Relaxed structures: Pnma CuSbS2(001) on I4/mmm Sr3Ti2O7(001)

2 cells of CuSbS2(001) on 3 of Sr3Ti2O7(001), with [010] along [010]; the film is strained by +3.4% and −3.3% in the plane and −0.6% along its normal. The learned potential PET-MAD placed the film on the substrate, for up to three pairs of terminations. DFT then relaxed up to 6 Å on each side of the interface, with the rest of the substrate held and the rest of the film rigid, and the same atoms of each slab alone.

The interface (16 Cu, 42 O, 32 S, 16 Sb, 18 Sr and 12 Ti atoms), relaxed in r2SCAN+rVV10:
136
Lattice="3.896 0 0 0 11.6881 0 0 0 60.48" pbc="T T F"
O 3.892 3.893 6.713
O 3.892 7.789 6.713
O 3.892 11.685 6.713
Sr 1.956 1.952 6.913
Sr 1.956 5.848 6.913
Sr 1.956 9.744 6.913
Ti 0.005 0.002 8.622
Ti 0.005 3.898 8.622
Ti 0.005 7.794 8.622
O 3.895 1.946 8.662
O 1.947 3.894 8.661
O 3.895 5.842 8.662
O 1.947 7.79 8.661
O 3.895 9.738 8.662
O 1.947 11.686 8.661
Sr 1.953 1.949 10.644
O 3.894 3.894 10.629
Sr 1.953 5.845 10.644
O 3.894 7.79 10.629
Sr 1.953 9.741 10.644
O 3.894 11.686 10.629
Ti 0 0 12.598
O 1.948 0 12.569
O 0 1.948 12.569
Ti 0 3.896 12.598
O 1.948 3.896 12.569
O 0 5.844 12.569
Ti 0 7.792 12.598
O 1.948 7.792 12.569
O 0 9.74 12.569
Sr 1.948 1.948 14.367
Sr 1.948 5.844 14.367
Sr 1.948 9.74 14.367
O 0 0 14.555
O 0 3.896 14.555
O 0 7.792 14.555
O 1.948 1.948 16.842
O 1.948 5.844 16.842
O 1.948 9.74 16.842
Sr 0 0 17.03
Sr 0 3.896 17.03
Sr 0 7.792 17.03
O 1.948 0 18.828
O 0 1.948 18.828
Ti 1.948 1.948 18.799
O 1.948 3.896 18.828
O 0 5.844 18.828
Ti 1.948 5.844 18.799
O 1.948 7.792 18.828
O 0 9.74 18.828
Ti 1.948 9.74 18.799
O 1.956 1.884 20.742
O 1.96 5.903 20.749
Sr 3.89 0.049 20.773
Sr 3.892 3.906 20.76
Sr 3.891 7.741 20.784
O 1.938 9.737 20.84
O 1.947 3.898 22.591
O 0.005 1.929 22.688
O 0.011 5.867 22.71
Ti 1.922 9.739 22.747
Ti 1.932 1.983 22.757
Ti 1.936 5.83 22.778
O 1.941 7.808 22.815
O 3.881 9.742 22.835
O 1.936 11.666 22.814
Sr 3.852 0.052 24.513
Sr 3.888 3.883 24.549
O 1.985 2.079 24.604
O 2.002 5.694 24.628
Sr 3.863 7.801 24.58
O 1.926 9.695 24.869
Cu 1.732 10.018 26.773
S 1.599 0.599 27.218
S 1.594 6.685 27.262
S 3.589 3.529 27.838
Cu 1.648 4.539 27.896
S 3.687 9.563 28.13
Sb 3.557 1.235 28.733
Sb 3.598 7.251 28.852
Sb 1.594 4.563 30.636
Sb 1.557 10.417 30.576
S 1.593 2.202 31.11
S 1.592 8.051 31.146
Cu 3.543 1.538 32.129
Cu 3.543 7.382 32.129
S 3.538 5.119 32.224
S 3.538 10.963 32.224
S 3.54 2.195 34.329
S 3.54 8.039 34.329
Cu 3.543 4.46 34.419
Cu 3.543 10.304 34.419
S 1.593 5.127 35.464
S 1.593 10.971 35.464
Sb 1.595 1.678 35.95
Sb 1.595 7.522 35.95
Sb 3.546 4.2 37.776
Sb 3.546 10.044 37.776
S 3.537 0.751 38.259
S 3.537 6.595 38.259
Cu 1.589 1.423 39.301
Cu 1.589 7.267 39.301
S 1.595 3.686 39.394
S 1.595 9.53 39.394
S 1.592 0.763 41.495
S 1.592 6.607 41.495
Cu 1.59 4.342 41.592
Cu 1.59 10.186 41.592
S 3.54 3.675 42.632
S 3.54 9.519 42.632
Sb 3.537 1.279 43.113
Sb 3.537 7.123 43.113
Sb 1.586 4.605 44.934
Sb 1.586 10.449 44.934
S 1.595 2.21 45.419
S 1.595 8.054 45.419
Cu 3.543 1.538 46.459
Cu 3.543 7.382 46.459
S 3.538 5.119 46.554
S 3.538 10.963 46.554
S 3.54 2.195 48.659
Cu 3.543 4.46 48.749
S 3.54 8.039 48.659
Cu 3.543 10.304 48.749
S 1.593 5.096 49.767
S 1.593 10.94 49.767
Sb 1.591 1.629 50.232
Sb 1.591 7.473 50.232
Sb 3.543 4.149 52.227
Sb 3.543 9.993 52.227
S 3.541 0.672 52.758
S 3.541 6.516 52.758
Cu 1.594 1.59 53.158
Cu 1.594 7.434 53.158
S 1.593 3.698 53.836
S 1.593 9.542 53.836

The strained slab of Pnma CuSbS2(001) alone (16 Cu, 32 S and 16 Sb atoms), relaxed in r2SCAN+rVV10:
64
Lattice="3.896 0 0 0 11.6881 0 0 0 40.32" pbc="T T F"
S 1.591 0.84 6.744
S 1.591 6.684 6.744
Cu 1.591 4.568 7.418
Cu 1.59 10.412 7.42
S 3.539 3.663 7.845
S 3.538 9.507 7.844
Sb 3.539 1.289 8.356
Sb 3.539 7.133 8.356
Sb 1.587 4.567 10.355
Sb 1.587 10.411 10.355
S 1.591 2.188 10.798
S 1.591 8.032 10.798
Cu 3.54 1.558 11.848
Cu 3.54 7.402 11.848
S 3.535 5.138 11.944
S 3.535 10.982 11.944
S 3.537 2.214 14.048
S 3.537 8.058 14.048
Cu 3.54 4.479 14.139
Cu 3.54 10.323 14.139
S 1.59 5.146 15.183
S 1.59 10.991 15.183
Sb 1.592 1.698 15.669
Sb 1.592 7.542 15.669
Sb 3.544 4.22 17.496
Sb 3.544 10.064 17.496
S 3.535 0.77 17.979
S 3.535 6.614 17.979
Cu 1.586 1.442 19.02
Cu 1.586 7.287 19.02
S 1.592 3.705 19.114
S 1.592 9.549 19.114
S 1.59 0.783 21.214
S 1.59 6.627 21.214
Cu 1.588 4.361 21.312
Cu 1.588 10.205 21.312
S 3.538 3.695 22.352
S 3.538 9.539 22.352
Sb 3.534 1.298 22.832
Sb 3.534 7.142 22.832
Sb 1.584 4.624 24.653
Sb 1.584 10.468 24.653
S 1.593 2.229 25.138
S 1.593 8.073 25.138
Cu 3.54 1.558 26.178
Cu 3.54 7.402 26.178
S 3.535 5.138 26.273
S 3.535 10.982 26.273
S 3.537 2.214 28.378
S 3.537 8.058 28.378
Cu 3.54 4.479 28.469
Cu 3.54 10.323 28.469
S 1.591 5.115 29.487
S 1.591 10.959 29.487
Sb 1.588 1.649 29.951
Sb 1.588 7.493 29.951
Sb 3.541 4.168 31.946
Sb 3.541 10.012 31.946
S 3.538 0.691 32.477
S 3.538 6.535 32.477
Cu 1.591 1.609 32.877
Cu 1.591 7.454 32.877
S 1.59 3.717 33.556
S 1.59 9.561 33.556

The interface (16 Cu, 42 O, 32 S, 16 Sb, 18 Sr and 12 Ti atoms), relaxed in r2SCAN+rVV10:
136
Lattice="3.896 0 0 0 11.6881 0 0 0 60.48" pbc="T T F"
O 3.892 3.893 6.673
O 3.892 7.789 6.673
O 3.892 11.685 6.673
Sr 1.956 1.952 6.873
Sr 1.956 5.848 6.873
Sr 1.956 9.744 6.873
Ti 0.005 0.002 8.582
O 3.895 1.946 8.621
Ti 0.005 3.898 8.582
O 1.947 3.894 8.621
O 3.895 5.842 8.621
Ti 0.005 7.794 8.582
O 1.947 7.79 8.621
O 3.895 9.738 8.621
O 1.947 11.686 8.621
Sr 1.953 1.949 10.604
O 3.894 3.894 10.589
Sr 1.953 5.845 10.604
O 3.894 7.79 10.589
Sr 1.953 9.741 10.604
O 3.894 11.686 10.589
O 1.948 0 12.529
O 0 1.948 12.529
O 1.948 3.896 12.529
O 0 5.844 12.529
O 1.948 7.792 12.529
O 0 9.74 12.529
Ti 0 0 12.558
Ti 0 3.896 12.558
Ti 0 7.792 12.558
Sr 1.948 1.948 14.327
Sr 1.948 5.844 14.327
Sr 1.948 9.74 14.327
O 0 0 14.515
O 0 3.896 14.515
O 0 7.792 14.515
O 1.948 1.948 16.802
O 1.948 5.844 16.802
O 1.948 9.74 16.802
Sr 0 0 16.99
Sr 0 3.896 16.99
Sr 0 7.792 16.99
O 1.948 0 18.788
O 0 1.948 18.788
Ti 1.948 1.948 18.759
O 1.948 3.896 18.788
O 0 5.844 18.788
Ti 1.948 5.844 18.759
O 1.948 7.792 18.788
O 0 9.74 18.788
Ti 1.948 9.74 18.759
O 1.943 1.88 20.696
Sr 0.014 3.883 20.706
O 1.944 5.927 20.7
Sr 0.01 0.037 20.756
Sr 0.009 7.756 20.752
O 1.934 9.732 20.826
O 1.963 3.898 22.535
O 0.004 1.937 22.628
O 0.005 5.857 22.629
Ti 1.983 1.94 22.716
Ti 1.983 5.822 22.702
Ti 1.978 9.733 22.742
O 1.955 7.814 22.809
O 1.958 11.666 22.774
O 3.875 9.732 22.866
Sr 0.046 3.886 24.366
Sr 0.096 0.112 24.6
O 1.913 2.074 24.555
O 1.919 5.732 24.558
Sr 0.088 7.609 24.578
O 1.781 9.798 24.972
Sb 2.659 9.51 26.958
S 2.918 0.205 27.439
Sb 2.969 3.796 27.483
S 3.131 6.137 27.745
Cu 0.962 0.752 28.541
Cu 1.184 6.842 28.7
S 0.992 9.073 28.716
S 1.04 2.994 28.922
S 1.139 0.226 30.839
S 1.168 6.086 30.858
Cu 1.176 9.646 30.932
Cu 1.16 3.827 31.013
S 3.108 3.145 31.999
S 3.108 8.989 31.999
Sb 3.104 0.748 32.479
Sb 3.104 6.592 32.479
Sb 1.154 4.074 34.3
Sb 1.154 9.918 34.3
S 1.163 1.679 34.785
S 1.163 7.523 34.785
Cu 3.11 1.008 35.825
Cu 3.11 6.852 35.825
S 3.105 4.588 35.92
S 3.105 10.432 35.92
S 3.107 1.664 38.025
S 3.107 7.508 38.025
Cu 3.11 3.93 38.116
Cu 3.11 9.774 38.116
S 1.16 4.597 39.16
S 1.16 10.441 39.16
Sb 1.162 1.148 39.646
Sb 1.162 6.992 39.646
Sb 3.114 3.67 41.472
Sb 3.114 9.514 41.472
S 3.105 0.221 41.955
S 3.105 6.065 41.955
Cu 1.157 0.893 42.997
Cu 1.157 6.737 42.997
S 1.163 3.155 43.09
S 1.163 8.999 43.09
S 1.16 0.233 45.191
S 1.16 6.077 45.191
Cu 1.158 3.811 45.288
Cu 1.158 9.655 45.288
S 3.108 3.145 46.328
S 3.108 8.989 46.328
Sb 3.104 0.748 46.809
Sb 3.104 6.592 46.809
Sb 1.154 4.074 48.63
Sb 1.154 9.918 48.63
S 1.163 1.679 49.115
S 1.163 7.523 49.115
Cu 3.11 1.011 50.122
Cu 3.11 6.855 50.122
S 3.103 4.588 50.23
S 3.103 10.432 50.23
S 3.106 1.699 52.303
S 3.106 7.543 52.303
Cu 3.124 3.951 52.426
Cu 3.124 9.795 52.426
S 1.172 4.568 53.442
S 1.172 10.412 53.442
Sb 1.16 1.047 53.845
Sb 1.16 6.891 53.845

The strained slab of Pnma CuSbS2(001) alone (16 Cu, 32 S and 16 Sb atoms), relaxed in r2SCAN+rVV10:
64
Lattice="3.896 0 0 0 11.6881 0 0 0 40.32" pbc="T T F"
Sb 3.123 3.766 6.839
Sb 3.121 9.611 6.84
S 3.121 0.239 7.272
S 3.122 6.083 7.273
Cu 1.173 0.85 8.273
Cu 1.175 6.694 8.273
S 1.175 3.096 8.374
S 1.174 8.94 8.374
S 1.169 0.219 10.464
Cu 1.171 3.796 10.547
S 1.169 6.063 10.465
Cu 1.171 9.64 10.547
S 3.119 3.131 11.599
S 3.119 8.975 11.599
Sb 3.115 0.735 12.08
Sb 3.115 6.579 12.08
Sb 1.165 4.061 13.9
Sb 1.165 9.905 13.9
S 1.174 1.666 14.385
S 1.174 7.51 14.385
Cu 3.122 0.994 15.425
Cu 3.122 6.838 15.425
S 3.116 4.575 15.521
S 3.116 10.419 15.521
S 3.119 1.651 17.625
S 3.119 7.495 17.625
Cu 3.121 3.916 17.716
Cu 3.121 9.76 17.716
S 1.172 4.583 18.76
S 1.172 10.427 18.76
Sb 1.173 1.134 19.246
Sb 1.173 6.978 19.246
Sb 3.125 3.656 21.073
Sb 3.125 9.5 21.073
S 3.116 0.207 21.556
S 3.116 6.051 21.556
Cu 1.168 0.879 22.597
Cu 1.168 6.723 22.597
S 1.174 3.142 22.691
S 1.174 8.986 22.691
S 1.171 0.22 24.791
S 1.171 6.064 24.791
Cu 1.169 3.798 24.889
Cu 1.169 9.642 24.889
S 3.119 3.131 25.929
S 3.119 8.975 25.929
Sb 3.115 0.735 26.409
Sb 3.115 6.579 26.409
Sb 1.165 4.061 28.23
Sb 1.165 9.905 28.23
S 1.174 1.666 28.715
S 1.174 7.51 28.715
Cu 3.121 0.998 29.723
Cu 3.121 6.842 29.723
S 3.114 4.575 29.83
S 3.114 10.419 29.83
S 3.117 1.685 31.903
S 3.117 7.529 31.903
Cu 3.136 3.938 32.026
Cu 3.136 9.782 32.026
S 1.183 4.554 33.042
S 1.183 10.399 33.042
Sb 1.171 1.034 33.445
Sb 1.171 6.878 33.445
